Relaxed structures: P63/mmc V2AlC(0001) on Pbcn BiVO4(001)

8 cells of V2AlC(0001) on 1 of BiVO4(001), with [1-100] along [100]; the film is strained by +3.5% and +0.5% in the plane and −1.3% along its normal. The learned potential PET-MAD placed the film on the substrate, for up to three pairs of terminations. DFT then relaxed up to 6 Å on each side of the interface, with the rest of the substrate held and the rest of the film rigid, and the same atoms of each slab alone.

The interface (16 Al, 14 Bi, 16 C, 56 O and 46 V atoms), relaxed in r2SCAN+rVV10:
148
Lattice="5.0138 0 0 0 11.925 0 0 0 44.8" pbc="T T F"
O 0.518 3.656 7.211
O 1.986 9.62 7.212
O 4.021 5.944 7.531
O 3.493 11.914 7.535
V 4.989 4.732 8.297
V 2.53 10.696 8.297
Bi 4.909 1.335 8.507
Bi 2.611 7.294 8.505
O 1.387 5.548 9.111
O 1.118 11.508 9.116
O 4.153 3.76 9.464
O 3.367 9.725 9.465
O 1.723 2.328 9.996
O 0.782 8.289 9.995
O 3.84 0.531 10.236
O 3.684 6.488 10.232
Bi 2.537 4.543 10.979
Bi 4.986 10.506 10.975
V 2.498 1.334 11.104
V 0.007 7.296 11.102
O 1.264 0.426 11.927
O 1.243 6.39 11.926
O 3.213 2.396 12.184
O 4.304 8.357 12.182
O 0.726 3.663 12.591
O 1.78 9.624 12.592
O 3.735 5.558 12.804
O 3.786 11.52 12.804
Bi 0 1.413 13.68
V 0 4.702 13.68
Bi 2.507 7.375 13.68
V 2.507 10.665 13.68
O 1.279 5.558 14.556
O 1.228 11.52 14.556
O 4.276 3.655 14.78
O 3.244 9.617 14.78
O 1.769 2.308 15.208
O 0.737 8.27 15.208
O 3.786 0.405 15.432
O 3.735 6.367 15.432
V 2.507 1.26 16.308
Bi 2.507 4.55 16.308
V 0 7.223 16.308
Bi 0 10.512 16.308
O 1.228 0.405 17.184
O 1.279 6.367 17.184
O 3.244 2.308 17.409
O 4.276 8.27 17.409
O 0.737 3.655 17.836
O 1.769 9.617 17.836
O 3.735 5.558 18.06
O 3.786 11.52 18.06
Bi 0 1.413 18.936
V 0 4.702 18.936
Bi 2.507 7.375 18.936
V 2.507 10.665 18.936
O 1.247 5.573 19.814
O 1.286 11.583 19.816
O 3.238 9.64 20.044
O 4.262 3.699 20.058
O 1.754 2.326 20.496
O 0.806 8.189 20.541
O 3.865 0.458 20.74
O 3.595 6.436 20.765
V 2.541 1.283 21.559
Bi 2.437 4.558 21.602
V 4.927 7.232 21.599
Bi 0.123 10.544 21.608
O 1.346 0.392 22.481
O 0.921 6.093 22.545
O 4.296 8.374 22.641
O 3.235 2.363 22.685
O 1.668 9.764 23.326
O 3.919 11.49 23.318
O 0.748 3.692 23.378
O 3.574 5.504 23.41
Bi 0.003 1.643 24.063
V 0.068 5.116 24.097
Bi 2.255 7.774 24.253
V 2.809 10.622 24.336
O 4.213 4.032 25.508
O 1.563 5.472 25.468
O 1.726 11.596 25.478
O 4.22 10.189 25.565
V 3.397 8.699 26.643
V 3.441 2.686 26.732
V 3.28 5.51 26.664
V 0.884 6.965 26.704
V 0.82 10.118 26.689
V 0.966 1.028 26.753
V 0.817 4.115 26.754
V 3.346 11.543 26.789
C 0.041 8.539 27.745
C 0.048 2.568 27.818
C 2.546 4.083 27.838
C 0.006 5.572 27.821
C 2.521 7.074 27.753
C 2.548 10.053 27.832
C 2.563 1.147 27.854
C 0.057 11.547 27.855
V 4.194 7.07 28.816
V 1.706 8.559 28.828
V 4.229 1.111 28.889
V 1.708 2.618 28.887
V 4.216 4.095 28.918
V 1.715 5.575 28.911
V 4.246 10.034 28.912
V 1.74 11.529 28.932
Al 0.9 1.107 31.04
Al 3.407 2.598 31.04
Al 0.9 4.088 31.04
Al 3.407 5.579 31.04
Al 0.9 7.07 31.04
Al 3.407 8.56 31.04
Al 0.9 10.051 31.04
Al 3.407 11.541 31.04
V 4.231 1.107 33.173
V 1.724 2.598 33.173
V 4.231 4.089 33.173
V 1.724 5.579 33.173
V 4.231 7.07 33.173
V 1.724 8.561 33.173
V 4.231 10.051 33.173
V 1.724 11.542 33.173
C 2.556 1.108 34.278
C 0.049 2.599 34.278
C 2.556 4.09 34.278
C 0.049 5.58 34.278
C 2.556 7.071 34.278
C 0.049 8.562 34.278
C 2.556 10.052 34.278
C 0.049 11.543 34.278
V 0.882 1.107 35.377
V 3.389 2.597 35.377
V 0.882 4.088 35.377
V 3.389 5.579 35.377
V 0.882 7.069 35.377
V 3.389 8.56 35.377
V 0.882 10.05 35.377
V 3.389 11.541 35.377
Al 4.223 1.113 37.564
Al 1.717 2.603 37.564
Al 4.223 4.094 37.564
Al 1.717 5.585 37.564
Al 4.223 7.075 37.564
Al 1.717 8.566 37.564
Al 4.223 10.056 37.564
Al 1.717 11.547 37.564

The strained slab of P63/mmc V2AlC(0001) alone (16 Al, 16 C and 32 V atoms), relaxed in r2SCAN+rVV10:
64
Lattice="5.0138 0 0 0 11.925 0 0 0 24" pbc="T T F"
V 0.811 1.131 6.586
V 3.317 2.623 6.587
V 0.811 4.113 6.586
V 3.317 5.604 6.586
V 0.81 7.095 6.586
V 3.318 8.585 6.587
V 0.811 10.077 6.586
V 3.317 11.566 6.586
C 2.491 1.132 7.595
C 4.998 2.623 7.595
C 2.491 4.114 7.596
C 4.998 5.604 7.595
C 2.491 7.095 7.595
C 4.998 8.586 7.595
C 2.491 10.076 7.596
C 4.997 11.566 7.595
V 4.168 1.132 8.729
V 1.661 2.623 8.729
V 4.168 4.113 8.729
V 1.661 5.604 8.729
V 4.168 7.095 8.729
V 1.661 8.585 8.729
V 4.168 10.076 8.729
V 1.661 11.567 8.729
Al 0.843 1.133 10.875
Al 3.35 2.623 10.875
Al 0.843 4.114 10.875
Al 3.35 5.605 10.875
Al 0.843 7.095 10.875
Al 3.35 8.586 10.875
Al 0.843 10.076 10.875
Al 3.35 11.567 10.875
V 4.173 1.133 13.008
V 1.666 2.624 13.008
V 4.173 4.114 13.008
V 1.666 5.605 13.008
V 4.173 7.096 13.008
V 1.666 8.586 13.008
V 4.173 10.077 13.008
V 1.666 11.567 13.008
C 2.498 1.134 14.113
C 5.005 2.625 14.113
C 2.498 4.115 14.113
C 5.005 5.606 14.113
C 2.498 7.096 14.113
C 5.005 8.587 14.113
C 2.498 10.078 14.113
C 5.005 11.568 14.113
V 0.825 1.132 15.212
V 3.331 2.623 15.212
V 0.825 4.114 15.212
V 3.331 5.604 15.212
V 0.825 7.095 15.212
V 3.331 8.585 15.212
V 0.825 10.076 15.212
V 3.331 11.567 15.212
Al 4.166 1.138 17.399
Al 1.659 2.629 17.399
Al 4.166 4.12 17.399
Al 1.659 5.61 17.399
Al 4.166 7.101 17.399
Al 1.659 8.591 17.399
Al 4.166 10.082 17.399
Al 1.659 11.573 17.399
